Relaxed structures: P63/mmc PdTe(10-10) on P-6m2 NbN(10-10)

2 cells of PdTe(10-10) on 6 of NbN(10-10), with [0001] along [1-210]; the film is strained by +3.3% and +3.3% in the plane and −4.7% along its normal. The learned potential PET-MAD placed the film on the substrate, for up to three pairs of terminations. DFT then relaxed up to 6 Å on each side of the interface, with the rest of the substrate held and the rest of the film rigid, and the same atoms of each slab alone.

The interface (30 N, 30 Nb, 16 Pd and 16 Te atoms), relaxed in r2SCAN+rVV10:
92
Lattice="0 5.8961 0 -8.6183 0 0 0 0 38.4" pbc="T T F"
Nb -5.746 2.946 6.637
Nb -2.873 2.946 6.637
Nb 0 2.946 6.637
Nb -5.746 5.895 6.637
Nb -2.873 5.895 6.637
Nb 0 5.895 6.637
N -7.184 1.471 7.479
N -4.311 1.471 7.479
N -1.439 1.471 7.479
N -7.184 4.419 7.479
N -4.311 4.419 7.479
N -1.439 4.419 7.479
Nb -5.747 1.473 9.163
Nb -2.874 1.473 9.163
Nb -0.001 1.473 9.163
Nb -5.747 4.421 9.163
Nb -2.874 4.421 9.163
Nb -0.001 4.421 9.163
N -7.185 2.947 10.024
N -4.312 2.947 10.024
N -1.439 2.947 10.024
N -7.185 5.895 10.024
N -4.312 5.895 10.024
N -1.439 5.895 10.024
Nb -5.745 0 11.728
Nb -2.873 0 11.728
Nb 0 0 11.728
Nb -5.745 2.948 11.728
Nb -2.873 2.948 11.728
Nb 0 2.948 11.728
N -7.182 1.474 12.579
N -4.309 1.474 12.579
N -1.436 1.474 12.579
N -7.182 4.422 12.579
N -4.309 4.422 12.579
N -1.436 4.422 12.579
Nb -5.743 1.475 14.277
Nb -2.873 1.475 14.291
Nb -0.002 1.475 14.277
Nb -5.745 4.423 14.279
Nb -2.873 4.423 14.299
Nb -0.001 4.423 14.279
N -7.182 0.004 15.114
N -7.182 2.946 15.114
N -4.308 2.953 15.143
N -1.437 2.953 15.143
N -4.308 5.892 15.143
N -1.437 5.892 15.143
Nb -8.593 0.02 16.843
Nb -5.77 0.02 16.843
Nb -8.593 2.929 16.843
Nb -5.769 2.929 16.843
Nb -2.872 0.05 16.878
Nb -2.872 2.9 16.878
N -7.181 4.423 17.439
N -7.181 1.475 17.455
N -4.304 1.476 17.479
N -1.441 1.476 17.479
N -4.332 4.423 17.547
N -1.412 4.423 17.547
Te -4.872 4.445 19.649
Te -0.867 4.444 19.649
Pd -7.177 0.02 20.727
Pd -7.178 2.985 20.726
Pd -2.869 0.044 20.751
Pd -2.869 2.958 20.759
Te -5.02 1.5 21.672
Te -0.716 1.5 21.671
Te -7.177 4.453 22.989
Te -2.867 4.455 23.11
Pd -5.03 0.046 24.064
Pd -0.704 0.047 24.064
Pd -5.029 2.966 24.063
Pd -0.705 2.966 24.062
Te -7.176 1.508 25.194
Te -2.867 1.508 25.194
Te -5.022 4.456 26.419
Te -0.713 4.456 26.419
Pd -7.177 0.014 27.523
Pd -2.868 0.014 27.523
Pd -7.178 2.995 27.521
Pd -2.869 2.995 27.521
Te -5.022 1.501 28.554
Te -0.713 1.501 28.554
Te -7.174 4.445 29.96
Te -2.865 4.445 29.96
Pd -5.02 0.048 30.856
Pd -0.711 0.048 30.856
Pd -5.017 2.946 30.861
Pd -0.708 2.946 30.861
Te -7.174 1.498 31.968
Te -2.865 1.498 31.968

The strained slab of P63/mmc PdTe(10-10) alone (16 Pd and 16 Te atoms), relaxed in r2SCAN+rVV10:
32
Lattice="0 5.8961 0 -8.6183 0 0 0 0 25.6" pbc="T T F"
Te -5.018 4.479 6.652
Te -0.709 4.479 6.652
Pd -7.172 0.024 7.748
Pd -2.863 0.024 7.748
Pd -7.173 3.038 7.75
Pd -2.863 3.038 7.75
Te -5.018 1.532 8.63
Te -0.709 1.532 8.63
Te -7.174 4.482 10.052
Te -2.865 4.482 10.052
Pd -5.02 0.068 11.054
Pd -0.711 0.068 11.054
Pd -5.019 3.002 11.052
Pd -0.71 3.002 11.052
Te -7.174 1.537 12.187
Te -2.865 1.537 12.187
Te -5.019 4.485 13.413
Te -0.71 4.485 13.413
Pd -7.175 0.043 14.516
Pd -2.865 0.043 14.516
Pd -7.175 3.024 14.514
Pd -2.866 3.024 14.514
Te -5.019 1.531 15.548
Te -0.71 1.531 15.548
Te -7.172 4.474 16.954
Te -2.863 4.474 16.954
Pd -5.017 0.077 17.85
Pd -0.708 0.077 17.85
Pd -5.015 2.975 17.855
Pd -0.706 2.975 17.855
Te -7.172 1.528 18.962
Te -2.863 1.528 18.962
